Relaxed structures from a DFT study of a vacancy of B in BAs (F-43m)

They can include metastable forms, forms that only their symmetry keeps from distorting, and reference structures, such as a clean host or a free molecule. Many lattices were held, and may come from another functional. Learned potentials proposed many of the starting structures, and made any amorphous part.

A supercell with the defect (108 As and 107 B atoms, charge -3), relaxed in r2SCAN:
215
Lattice="0 14.3535 0 -14.3535 0 0 0 0 14.3535" pbc="T T T"
B -9.579 -0.001 0.001
B -4.775 0.001 -0.001
B -11.973 2.381 0.041
B -7.177 2.39 0
B -9.565 4.789 0.009
B -0.001 4.775 0.001
B -11.963 7.176 0
B -7.177 7.177 0.001
B -2.39 7.177 0
B -4.789 9.565 0.007
B 0 9.579 -0.001
B -7.176 11.963 0
B -2.381 11.973 0.035
As -1.136 13.218 1.136
As -13.213 1.14 1.15
As -8.378 1.193 1.195
As -3.568 1.191 1.19
As -10.768 3.586 1.189
As -5.979 3.587 1.195
As -1.192 3.567 1.191
As -13.16 5.975 1.195
As -8.371 5.983 1.194
As -3.588 5.978 1.195
As -10.767 8.375 1.195
As -5.983 8.371 1.194
As -1.194 8.378 1.194
As -13.162 10.785 1.19
As -8.375 10.766 1.195
As -3.585 10.769 1.186
As -10.787 13.162 1.191
As -5.976 13.159 1.194
B -11.967 0.038 2.386
B -7.177 0 2.39
B -14.316 2.386 2.386
B -9.573 2.393 2.393
B -4.778 2.384 2.383
B -11.961 4.781 2.394
B -7.176 4.784 2.391
B -2.384 4.778 2.384
B -9.57 7.177 2.391
B -4.783 7.177 2.391
B 0 7.177 2.39
B -11.97 9.576 2.383
B -7.177 9.571 2.391
B -2.392 9.575 2.391
B -9.576 11.97 2.384
B -4.779 11.962 2.391
B -0.035 11.973 2.381
B -2.381 14.319 2.381
As -10.766 1.187 3.59
As -5.978 1.194 3.587
As -1.191 1.191 3.568
As -13.167 3.588 3.59
As -8.375 3.585 3.586
As -3.584 3.583 3.584
As -10.768 5.978 3.586
As -5.979 5.979 3.587
As -1.195 5.978 3.587
As -13.16 8.375 3.587
As -8.374 8.374 3.587
As -3.585 8.376 3.585
As -10.771 10.77 3.584
As -5.977 10.769 3.585
As -1.186 10.769 3.585
As -13.162 13.163 3.568
As -8.375 13.159 3.587
As -3.585 13.167 3.585
B -9.563 0.007 4.791
B 0 0.001 4.775
B -11.961 2.393 4.782
B -7.176 2.391 4.783
B -2.383 2.384 4.778
B -14.346 4.791 4.791
B -9.571 4.783 4.784
B -4.781 4.781 4.781
B -11.963 7.177 4.783
B -7.177 7.177 4.783
B -2.391 7.177 4.783
B -9.572 9.572 4.781
B -4.783 9.571 4.782
B -0.008 9.565 4.788
B -11.97 11.97 4.777
B -7.177 11.963 4.783
B -2.392 11.962 4.779
B -4.789 14.346 4.788
As -13.16 1.194 5.977
As -8.371 1.194 5.984
As -3.588 1.194 5.978
As -10.769 3.585 5.98
As -5.98 3.587 5.98
As -1.195 3.587 5.979
As -13.16 5.983 5.984
As -8.374 5.98 5.981
As -3.587 5.979 5.979
As -10.767 8.374 5.98
As -5.98 8.373 5.98
As -1.194 8.371 5.983
As -13.16 10.766 5.978
As -8.374 10.767 5.979
As -3.585 10.769 5.977
As -10.767 13.159 5.979
As -5.983 13.16 5.983
As -1.194 13.159 5.976
B -11.963 0 7.177
B -7.177 -0.001 7.177
B -2.39 0 7.176
B -9.571 2.39 7.179
B -4.783 2.391 7.176
B -0.001 2.39 7.177
B -11.963 4.782 7.179
B -7.177 4.783 7.177
B -2.391 4.783 7.176
B -9.571 7.176 7.177
B -4.783 7.177 7.177
B -0.001 7.177 7.177
B -11.963 9.57 7.176
B -7.177 9.57 7.177
B -2.391 9.571 7.176
B -9.57 11.962 7.176
B -4.783 11.963 7.177
B 0 11.963 7.176
As -10.768 1.193 8.377
As -5.985 1.194 8.37
As -1.195 1.193 8.378
As -13.161 3.585 8.378
As -8.376 3.586 8.376
As -3.587 3.585 8.375
As -10.768 5.978 8.376
As -5.981 5.98 8.374
As -1.194 5.983 8.371
As -13.16 8.369 8.37
As -8.374 8.373 8.374
As -3.587 8.374 8.374
As -10.768 10.767 8.375
As -5.979 10.767 8.374
As -1.195 10.766 8.375
As -13.16 13.158 8.378
As -8.371 13.159 8.371
As -3.588 13.159 8.375
B -4.791 0.007 9.563
B -0.001 -0.001 9.579
B -11.972 2.381 9.579
B -7.179 2.39 9.571
B -2.394 2.393 9.573
B -9.574 4.78 9.574
B -4.784 4.783 9.57
B -0.01 4.789 9.565
B -11.964 7.175 9.571
B -7.177 7.176 9.571
B -2.391 7.177 9.57
B -14.346 9.563 9.563
B -9.57 9.57 9.57
B -4.781 9.572 9.572
B -11.961 11.96 9.573
B -7.176 11.962 9.57
B -2.384 11.97 9.576
B -9.565 14.344 9.565
As -13.166 1.187 10.789
As -8.378 1.193 10.768
As -3.59 1.187 10.766
As -10.774 3.579 10.774
As -5.98 3.585 10.768
As -1.189 3.585 10.768
As -13.161 5.976 10.768
As -8.376 5.978 10.767
As -3.587 5.978 10.768
As -10.769 8.373 10.769
As -5.98 8.374 10.767
As -1.195 8.375 10.767
As -13.167 10.764 10.766
As -8.375 10.767 10.768
As -3.584 10.77 10.77
As -10.768 13.164 10.768
As -5.979 13.159 10.767
As -1.192 13.162 10.787
B -7.177 -0.001 11.963
B -2.386 0.038 11.967
B -9.579 2.381 11.972
B -4.782 2.393 11.96
B -0.041 2.381 11.973
B -11.972 4.775 11.972
B -7.179 4.782 11.963
B -2.394 4.781 11.961
B -9.571 7.175 11.963
B -4.783 7.177 11.963
B -0.001 7.176 11.963
B -11.961 9.572 11.96
B -7.176 9.57 11.963
B -2.383 9.576 11.97
B -14.316 11.967 11.967
B -9.573 11.96 11.961
B -4.778 11.97 11.97
B -11.973 14.313 11.973
As -1.15 1.14 13.213
As -10.789 1.187 13.166
As -5.978 1.194 13.16
As -13.166 3.564 13.166
As -8.378 3.585 13.161
As -3.59 3.588 13.167
As -10.768 5.976 13.161
As -5.985 5.983 13.16
As -1.195 5.976 13.16
As -13.16 8.376 13.16
As -8.371 8.369 13.16
As -3.588 8.375 13.159
As -10.766 10.764 13.166
As -5.978 10.766 13.159
As -1.191 10.786 13.162
As -13.213 13.203 13.213
As -8.378 13.158 13.16
As -3.568 13.163 13.162
B -2.386 2.386 14.316
B -4.791 4.791 14.346
B -9.563 9.563 14.346
B -11.967 11.967 14.316
